Relaxed structures: P63/mmc Mg(0001) on P63/mmc Hf3Al3C5(0001)

13 cells of Mg(0001) on 12 of Hf3Al3C5(0001), with [7-5-20] along [1-100]; the film is strained by +1.3% and +1.3% in the plane and −0.5% along its normal. The learned potential PET-MAD placed the film on the substrate, for up to three pairs of terminations. DFT then relaxed up to 6 Å on each side of the interface, with the rest of the substrate held and the rest of the film rigid, and the same atoms of each slab alone.

The interface (Al36C60Hf36Mg65), relaxed in r2SCAN+rVV10:
197
Lattice="0 11.474 0 -9.9368 -5.737 0 0 0 38.4" pbc="T T F"
Al -8.283 -2.871 6.776
Al -4.971 -2.871 6.776
Al -6.627 -0.002 6.776
Al -3.315 -0.002 6.776
Al -0.003 -0.002 6.776
Al -8.283 2.866 6.776
Al -4.971 2.866 6.776
Al -1.659 2.866 6.776
Al -6.627 5.735 6.776
Al -3.315 5.735 6.776
Al -0.003 5.735 6.776
Al -1.659 8.603 6.776
C -6.627 -1.915 6.996
C -8.283 0.953 6.996
C -4.971 0.953 6.996
C -1.659 0.953 6.996
C -6.627 3.822 6.996
C -3.315 3.822 6.996
C -0.003 3.822 6.996
C -8.283 6.69 6.996
C -4.971 6.69 6.996
C -1.659 6.69 6.996
C -3.315 9.559 6.996
C -0.003 9.559 6.996
Al -8.279 -4.78 8.956
Al -9.935 -1.911 8.956
Al -6.623 -1.911 8.956
Al -3.311 -1.911 8.956
Al -8.279 0.957 8.956
Al -4.967 0.957 8.956
Al -1.655 0.957 8.956
Al -9.935 3.826 8.956
Al -6.623 3.826 8.956
Al -3.311 3.826 8.956
Al -4.967 6.694 8.956
Al -1.655 6.694 8.956
C -8.28 -2.868 9.866
C -4.968 -2.868 9.866
C -6.624 0.001 9.866
C -3.312 0.001 9.866
C 0 0.001 9.866
C -8.28 2.869 9.866
C -4.968 2.869 9.866
C -1.656 2.869 9.866
C -6.624 5.738 9.866
C -3.312 5.738 9.866
C 0 5.738 9.866
C -1.656 8.606 9.866
Hf -6.625 -3.826 11.248
Hf -8.281 -0.957 11.248
Hf -4.969 -0.957 11.248
Hf -1.657 -0.957 11.248
Hf -6.625 1.912 11.248
Hf -3.313 1.911 11.248
Hf 0 1.911 11.248
Hf -8.281 4.78 11.248
Hf -4.969 4.78 11.248
Hf -1.657 4.78 11.248
Hf -3.313 7.649 11.248
Hf 0 7.649 11.248
C -8.281 -4.781 12.544
C -6.625 -1.912 12.544
C -3.312 -1.912 12.544
C -8.281 0.956 12.544
C -4.968 0.956 12.544
C -1.656 0.956 12.544
C -6.625 3.825 12.544
C -3.312 3.825 12.544
C 0 3.825 12.544
C -4.968 6.693 12.544
C -1.656 6.693 12.544
C 0 9.562 12.544
Hf -8.282 -2.869 13.881
Hf -6.623 0.001 13.877
Hf -3.31 -0.002 13.878
Hf -8.279 2.868 13.884
Hf -4.966 2.87 13.881
Hf -1.655 2.868 13.883
Hf -6.624 5.736 13.884
Hf -3.31 5.736 13.883
Hf 0.001 5.736 13.883
Hf -4.967 8.603 13.878
Hf -1.654 8.602 13.882
Hf 0.001 11.472 13.884
C -6.627 -3.824 15.241
C -8.279 -0.956 15.237
C -4.969 -0.957 15.234
C -9.933 1.913 15.241
C -6.623 1.915 15.239
C -3.312 1.911 15.235
C 0 1.91 15.242
C -8.281 4.782 15.249
C -4.97 4.783 15.241
C -1.656 4.781 15.236
C -3.313 7.649 15.237
C -1.655 10.515 15.241
Hf -8.286 -4.773 16.509
Hf -6.622 -1.903 16.497
Hf -3.317 -1.913 16.502
Hf -8.273 0.951 16.506
Hf -4.965 0.954 16.499
Hf -1.67 0.954 16.507
Hf -6.615 3.823 16.51
Hf -3.311 3.825 16.513
Hf -0.004 3.828 16.513
Hf -4.965 6.702 16.507
Hf -1.654 6.69 16.514
Hf -0.003 9.555 16.511
C -8.299 -2.877 17.973
C -4.967 -2.86 17.961
C -9.93 -0.009 17.96
C -6.622 -0.006 17.953
C -3.316 0 17.955
C -8.264 2.868 17.993
C -4.975 2.882 17.962
C -1.674 2.864 17.962
C -3.313 5.748 17.96
C -6.631 5.757 18
C -1.641 8.6 17.969
C -0.007 11.463 18
Al -6.631 -3.788 18.776
Al -8.273 -0.977 18.788
Al -4.966 -0.948 18.79
Al -9.901 1.887 18.786
Al -6.606 1.897 18.782
Al -3.348 1.916 18.792
Al -0.046 1.899 18.782
Al -8.277 4.784 18.776
Al -4.968 4.819 18.784
Al -1.664 4.78 18.794
Al -3.297 7.669 18.787
Al -1.673 10.505 18.78
Mg -7.829 3.022 21.201
Mg -6.819 6.003 21.164
Mg -0.033 11.16 21.167
Mg -9.036 -2.963 21.308
Mg -6.067 -2.22 21.302
Mg -3.135 -1.222 21.32
Mg -5.423 0.846 21.318
Mg -8.513 0.069 21.414
Mg -2.217 1.836 21.392
Mg -4.578 3.775 21.388
Mg -3.884 6.923 21.449
Mg -1.01 8.005 21.379
Mg -1.549 4.861 21.585
Mg -7.38 -3.575 23.892
Mg -6.648 -0.455 23.92
Mg -3.602 0.46 23.917
Mg -0.513 1.326 23.911
Mg -8.968 1.776 23.935
Mg -5.926 2.623 23.91
Mg -8.187 4.841 23.857
Mg -5.136 5.694 23.944
Mg -4.328 8.83 23.925
Mg -1.298 9.749 23.908
Mg -9.68 -1.35 23.975
Mg -2.846 3.511 23.985
Mg -2.066 6.631 23.998
Mg -9.197 -3.094 26.506
Mg -6.14 -2.211 26.506
Mg -3.082 -1.329 26.506
Mg -8.433 -0.005 26.506
Mg -5.375 0.878 26.506
Mg -2.318 1.761 26.506
Mg -7.668 3.085 26.506
Mg -4.611 3.967 26.506
Mg -1.553 4.85 26.506
Mg -6.904 6.174 26.506
Mg -3.846 7.056 26.506
Mg -0.789 7.939 26.506
Mg -0.025 11.028 26.506
Mg -7.414 -3.537 29.087
Mg -9.707 -1.33 29.087
Mg -6.65 -0.448 29.087
Mg -3.592 0.435 29.087
Mg -0.535 1.317 29.087
Mg -8.943 1.759 29.087
Mg -5.885 2.641 29.087
Mg -2.828 3.524 29.087
Mg -8.178 4.848 29.087
Mg -5.121 5.731 29.087
Mg -2.063 6.613 29.087
Mg -4.357 8.82 29.087
Mg -1.299 9.702 29.087
Mg -9.198 -3.095 31.687
Mg -6.141 -2.213 31.687
Mg -3.083 -1.33 31.687
Mg -8.434 -0.006 31.687
Mg -5.376 0.876 31.687
Mg -2.319 1.759 31.687
Mg -7.669 3.083 31.687
Mg -4.612 3.966 31.687
Mg -1.554 4.848 31.687
Mg -6.905 6.172 31.687
Mg -3.848 7.055 31.687
Mg -0.79 7.937 31.687
Mg -0.026 11.026 31.687

The strained slab of P63/mmc Mg(0001) alone (Mg65), relaxed in r2SCAN+rVV10:
65
Lattice="0 11.474 0 -9.9368 -5.737 0 0 0 24" pbc="T T F"
Mg -9.203 -3.099 6.821
Mg -6.149 -2.213 6.82
Mg -3.089 -1.333 6.821
Mg -8.439 -0.006 6.822
Mg -5.381 0.876 6.82
Mg -2.324 1.756 6.821
Mg -7.675 3.081 6.821
Mg -4.619 3.964 6.821
Mg -1.56 4.847 6.832
Mg -6.911 6.171 6.821
Mg -3.855 7.054 6.823
Mg -0.795 7.937 6.821
Mg -0.032 11.025 6.821
Mg -7.414 -3.539 9.421
Mg -9.709 -1.333 9.422
Mg -6.652 -0.449 9.422
Mg -3.597 0.438 9.422
Mg -0.538 1.32 9.421
Mg -8.947 1.758 9.421
Mg -5.893 2.641 9.422
Mg -2.834 3.525 9.423
Mg -8.182 4.849 9.42
Mg -5.123 5.731 9.421
Mg -2.065 6.616 9.423
Mg -4.357 8.822 9.422
Mg -1.301 9.707 9.421
Mg -9.201 -3.095 11.999
Mg -6.144 -2.213 11.999
Mg -3.086 -1.33 11.999
Mg -8.437 -0.006 11.999
Mg -5.379 0.876 11.999
Mg -2.322 1.759 11.999
Mg -7.672 3.083 11.999
Mg -4.615 3.966 11.999
Mg -1.557 4.848 11.999
Mg -6.908 6.172 11.999
Mg -3.85 7.055 11.999
Mg -0.793 7.937 11.999
Mg -0.029 11.027 11.999
Mg -7.418 -3.539 14.58
Mg -9.711 -1.332 14.58
Mg -6.654 -0.449 14.58
Mg -3.596 0.433 14.58
Mg -0.539 1.316 14.58
Mg -8.947 1.757 14.58
Mg -5.889 2.64 14.58
Mg -2.832 3.522 14.58
Mg -8.182 4.846 14.58
Mg -5.125 5.729 14.58
Mg -2.067 6.612 14.58
Mg -4.361 8.818 14.58
Mg -1.303 9.701 14.58
Mg -9.202 -3.097 17.18
Mg -6.145 -2.214 17.18
Mg -3.087 -1.332 17.18
Mg -8.438 -0.008 17.18
Mg -5.38 0.875 17.18
Mg -2.323 1.757 17.18
Mg -7.673 3.081 17.18
Mg -4.616 3.964 17.18
Mg -1.558 4.846 17.18
Mg -6.909 6.17 17.18
Mg -3.852 7.053 17.18
Mg -0.794 7.936 17.18
Mg -0.03 11.025 17.18

The interface (Al36C60Hf36Mg65), relaxed in r2SCAN+rVV10:
197
Lattice="0 11.474 0 -9.9368 -5.737 0 0 0 38.4" pbc="T T F"
Al -9.932 -3.824 7.111
Al -8.276 -0.955 7.111
Al -4.964 -0.955 7.111
Al -9.932 1.913 7.111
Al -6.62 1.913 7.111
Al -3.308 1.913 7.111
Al -8.276 4.782 7.111
Al -4.964 4.782 7.111
Al -1.652 4.782 7.111
Al -6.62 7.65 7.111
Al -3.308 7.65 7.111
Al -1.652 10.519 7.111
C -8.275 -2.869 7.648
C -9.932 -0.001 7.648
C -6.619 -0.001 7.648
C -3.307 -0.001 7.648
C -8.275 2.868 7.648
C -4.963 2.868 7.648
C -1.651 2.868 7.648
C -9.932 5.736 7.648
C -6.619 5.736 7.648
C -3.307 5.736 7.648
C -4.963 8.605 7.648
C -1.651 8.605 7.648
Hf -8.281 -4.781 9.322
Hf -6.625 -1.913 9.322
Hf -3.313 -1.913 9.322
Hf -8.281 0.956 9.322
Hf -4.969 0.956 9.322
Hf -1.657 0.956 9.322
Hf -6.625 3.824 9.322
Hf -3.313 3.824 9.322
Hf -0.001 3.824 9.322
Hf -4.969 6.693 9.322
Hf -1.657 6.693 9.322
Hf -0.001 9.561 9.322
C -6.626 -3.826 10.519
C -8.282 -0.958 10.519
C -4.97 -0.958 10.519
C -1.657 -0.958 10.519
C -6.626 1.911 10.519
C -3.313 1.911 10.519
C -0.001 1.911 10.519
C -8.282 4.779 10.519
C -4.97 4.779 10.519
C -1.657 4.779 10.519
C -3.313 7.648 10.519
C -0.001 7.648 10.519
Hf -8.281 -2.869 11.885
Hf -4.968 -2.869 11.885
Hf -6.625 0 11.885
Hf -3.312 0 11.885
Hf 0 0 11.885
Hf -8.281 2.869 11.885
Hf -4.968 2.869 11.885
Hf -1.656 2.869 11.885
Hf -6.625 5.737 11.885
Hf -3.312 5.737 11.885
Hf 0 5.737 11.885
Hf -1.656 8.605 11.885
C -8.281 -4.781 13.242
C -6.625 -1.912 13.242
C -3.312 -1.912 13.242
C -8.281 0.956 13.242
C -4.968 0.956 13.242
C -1.656 0.956 13.242
C -6.625 3.825 13.242
C -3.312 3.825 13.242
C 0 3.825 13.242
C -4.968 6.693 13.242
C -1.656 6.693 13.242
C 0 9.562 13.242
Hf -9.932 -3.812 14.456
Hf -6.623 -3.822 14.45
Hf -8.281 -0.956 14.461
Hf -4.982 -0.957 14.456
Hf -1.657 -0.956 14.46
Hf -9.93 1.902 14.455
Hf -6.628 1.914 14.45
Hf -3.316 1.922 14.455
Hf -8.271 4.78 14.455
Hf -4.969 4.782 14.459
Hf -1.657 4.777 14.451
Hf -3.32 7.642 14.455
C -8.281 -2.862 15.978
C -4.975 -2.865 15.991
C -9.932 -0.003 15.983
C -6.631 -0.003 15.98
C -8.282 2.862 15.995
C -4.971 2.881 15.975
C -1.651 2.873 15.989
C -6.615 5.733 15.972
C -3.322 5.731 15.975
C -3.317 0.013 16.093
C -9.926 5.735 16.096
C -1.668 8.597 16.093
Al -9.934 -1.908 16.722
Al -6.633 -1.914 16.721
Al -3.352 -1.92 16.715
Al -8.277 0.949 16.722
Al -5.02 0.992 16.698
Al -1.647 0.996 16.715
Al -9.914 3.796 16.713
Al -6.628 3.824 16.71
Al -3.308 3.824 16.71
Al -1.663 6.633 16.697
Al -8.224 6.72 16.698
Al -4.972 6.697 16.71
Al -3.357 0.045 18.508
Al -9.881 5.754 18.502
Al -1.676 8.548 18.509
Al -8.294 -2.877 18.723
Al -4.974 -2.865 18.745
C -6.637 -1.916 18.735
Al -6.612 -0.007 18.715
C -8.273 0.949 18.739
C -4.984 0.984 18.719
Al -8.284 2.865 18.738
Al -4.967 2.888 18.692
C -6.63 3.821 18.719
C -3.311 3.826 18.717
C 0.001 3.837 18.736
Al -6.614 5.725 18.702
Al -3.332 5.732 18.691
Al -0.003 5.753 18.714
C -8.255 6.691 18.719
C -4.973 6.698 18.718
C -1.675 6.67 18.719
C -3.291 -1.875 18.829
C -1.641 0.92 18.828
Al -1.654 2.872 18.752
C -0.046 9.566 18.829
Mg -1.651 -0.95 20.287
Mg -4.744 1.074 20.946
Mg -1.873 6.83 20.947
Mg -6.835 -1.977 21.001
Mg -9.877 -1.711 21.003
Mg -8.127 0.793 21.005
Mg -6.531 3.733 20.974
Mg -3.28 3.97 20.973
Mg -8.303 6.44 20.951
Mg -5.108 6.653 20.975
Mg -4.002 -1.937 21.2
Mg -1.361 1.58 21.214
Mg -9.576 3.224 21.204
Mg -9.063 -3.816 23.499
Mg -5.832 -3.218 23.53
Mg -5.422 -0.205 23.489
Mg -2.548 0.537 23.529
Mg -7.547 2.284 23.523
Mg -4.561 2.938 23.474
Mg -1.519 3.784 23.527
Mg -9.834 4.813 23.507
Mg -6.76 5.366 23.476
Mg -3.569 6.038 23.48
Mg -0.425 6.855 23.493
Mg -2.486 8.976 23.504
Mg -8.279 -0.974 23.555
Mg -7.77 -2.723 26.062
Mg -4.713 -1.841 26.062
Mg -7.006 0.366 26.062
Mg -3.948 1.249 26.062
Mg -0.891 2.131 26.062
Mg -9.299 2.573 26.062
Mg -6.241 3.455 26.062
Mg -3.184 4.338 26.062
Mg -0.126 5.22 26.062
Mg -8.534 5.662 26.062
Mg -5.477 6.544 26.062
Mg -2.42 7.427 26.062
Mg -1.655 10.516 26.062
Mg -9.044 -4.049 28.644
Mg -5.987 -3.166 28.644
Mg -8.28 -0.96 28.644
Mg -5.223 -0.077 28.644
Mg -2.165 0.805 28.644
Mg -7.516 2.129 28.644
Mg -4.458 3.012 28.644
Mg -1.401 3.895 28.644
Mg -9.809 4.336 28.644
Mg -6.751 5.219 28.644
Mg -3.694 6.101 28.644
Mg -0.636 6.984 28.644
Mg -2.929 9.19 28.644
Mg -7.771 -2.725 31.244
Mg -4.713 -1.842 31.244
Mg -7.007 0.364 31.244
Mg -3.949 1.247 31.244
Mg -0.892 2.13 31.244
Mg -9.3 2.571 31.244
Mg -6.242 3.454 31.244
Mg -3.185 4.336 31.244
Mg -0.127 5.219 31.244
Mg -8.535 5.66 31.244
Mg -5.478 6.543 31.244
Mg -2.42 7.425 31.244
Mg -1.656 10.515 31.244
